Relaxed structures from a DFT study of N on O's site in amorphous Ga-Zn oxide (Ga:Zn = 1:5)

They can include metastable forms and reference structures, such as a clean host or a free molecule. Learned potentials proposed many of the starting structures, and made any amorphous part.

A periodic cell (Ga12NO77Zn60, charge -1), relaxed in HSE06:
150
Lattice="12.4148 0 0 0 12.4148 0 0 0 12.4148" pbc="T T T"
Zn 11.058 8.271 0.244
Ga 0.375 11.456 0.22
Zn 9.068 6.015 0.731
Zn 10.685 1.438 0.893
O 1.679 4.757 0.931
O 9.299 7.919 0.998
Zn 5.365 0.35 1.256
N 4.809 4.918 1.33
O 10.957 5.112 1.279
O 0.161 7.918 1.294
Zn 7.52 9.531 1.272
O 3.495 0.605 1.381
O 5.931 8.274 1.388
O 9.694 12.22 1.525
Zn 6.316 3.52 1.656
O 7.621 5.191 1.67
Zn 0.63 6.177 1.731
O 6.695 1.596 1.941
Zn 5.952 6.382 1.944
O 6.321 11.131 1.859
Ga 3.142 4.938 2.117
O 0.623 11.253 2.053
Zn 0.437 9.343 2.491
Zn 7.818 12.296 2.452
O 11.369 2.166 2.615
Zn 2.718 11.766 2.563
Ga 11.195 4.043 2.789
Zn 5.276 9.752 2.831
O 2.414 6.476 2.898
Zn 9.373 8.234 2.901
Zn 0.209 0.646 3.063
O 8.511 10.094 3.063
Zn 10.248 11.098 3.191
O 3.471 10.185 3.272
O 3.539 3.733 3.509
O 0.201 4.896 3.548
Zn 8.233 4.869 3.487
O 10.96 9.28 3.468
O 1.948 0.714 3.784
O 6.688 3.732 3.912
O 8.482 6.819 3.947
Zn 6.619 1.778 3.961
O 9.828 3.894 4.008
O 5.25 6.148 3.954
O 8.312 0.77 4.187
Zn 10.091 1.6 4.204
Ga 3.098 2.047 4.227
O 0.969 8.657 4.288
O 11.299 12.287 4.313
Zn 0.858 6.649 4.352
Zn 3.516 6.864 4.444
Ga 5.065 4.329 4.486
O 6.169 9.032 4.492
O 4.799 1.491 4.595
Zn 6.695 7.169 4.771
Zn 2.542 9.678 4.834
Zn 7.873 9.914 4.897
Ga 11.704 8.87 5.09
Zn 0.915 4.138 5.191
O 11.501 7.08 5.417
O 2.168 2.802 5.644
Zn 9.524 6.976 5.566
O 2.126 5.802 5.67
O 3.534 8.255 5.825
Zn 0.085 11.732 5.796
Zn 10.368 3.927 5.933
Zn 5.091 9.344 6.063
O 10.05 2.054 6.199
O 8.923 8.707 6.23
Zn 8.417 0.696 6.282
O 4.752 4.225 6.267
Zn 5.01 1.042 6.442
O 1.719 10.604 6.368
O 7.929 11.141 6.397
O 11.536 10.034 6.489
O 5.02 11.304 6.508
O 6.831 6.575 6.623
O 12.133 4.233 6.716
O 9.67 5.5 6.8
Zn 2.937 4.335 6.914
O 6.802 1.479 6.981
O 0.247 0.67 7.111
Zn 11.813 6.139 7.138
Zn 2.536 7.133 7.108
Zn 9.694 10.329 7.225
Zn 1.76 1.793 7.269
Zn 3.19 11.354 7.306
O 3.409 0.849 7.536
Zn 8.047 5.271 7.54
Zn 5.395 5.575 7.506
Ga 11.04 1.284 7.592
Zn 7.647 8.091 7.596
Ga 6.516 11.126 7.581
Zn 0.692 9.513 7.656
O 0.782 7.52 7.834
O 6.087 9.247 7.808
O 9.805 12.362 7.754
O 3.728 6.133 8.228
O 1.944 3.474 8.384
Zn 6.719 2.617 8.5
O 6.764 4.639 8.709
Zn 0.03 3.946 8.779
O 11.61 5.775 9.105
O 11.414 2.204 9.187
O 9.571 9.952 9.229
O 3.637 10.882 9.198
O 8.288 7.312 9.304
O 6.933 11.68 9.256
Zn 3.992 0.404 9.414
Zn 4.926 9.381 9.386
Zn 8.835 11.885 9.354
O 5.027 2.093 9.452
O 0.634 9.386 9.603
Zn 3.314 2.96 9.658
Ga 0.312 7.297 9.707
Zn 9.971 6.439 9.943
O 7.97 2.238 10.034
Zn 3.545 6.6 10.066
Zn 7.156 5.961 10.196
Zn 11.223 9.748 10.189
Zn 9.871 1.862 10.341
Zn 8.19 9.064 10.306
O 2.433 1.337 10.496
Zn 2.366 9.887 10.473
O 1.617 6.469 10.693
O 11.18 7.788 10.749
O 3.717 8.457 10.669
Zn 0.553 1.729 10.77
O 6.314 9.236 10.76
O 9.823 0.028 10.876
O 3.439 4.43 10.947
Zn 6.214 1.718 10.969
O 0.349 3.742 10.997
O 5.489 6.303 11.07
O 8.861 5.427 11.235
Zn 6.486 11.126 11.165
Zn 8.207 3.605 11.486
Ga 1.733 4.837 11.526
O 5.337 0.137 11.636
O 6.326 3.431 11.942
Ga 4.988 4.725 11.931
O 1.962 11.096 11.872
Zn 3.063 0.315 12.007
Zn 5.242 8.124 11.966
O 8.24 10.329 12.028
O 9.915 2.774 12.125
Zn 11.273 4.11 12.108
O 11.305 10.346 12.156
O 12.279 0.786 12.329
Ga 9.715 11.355 12.297
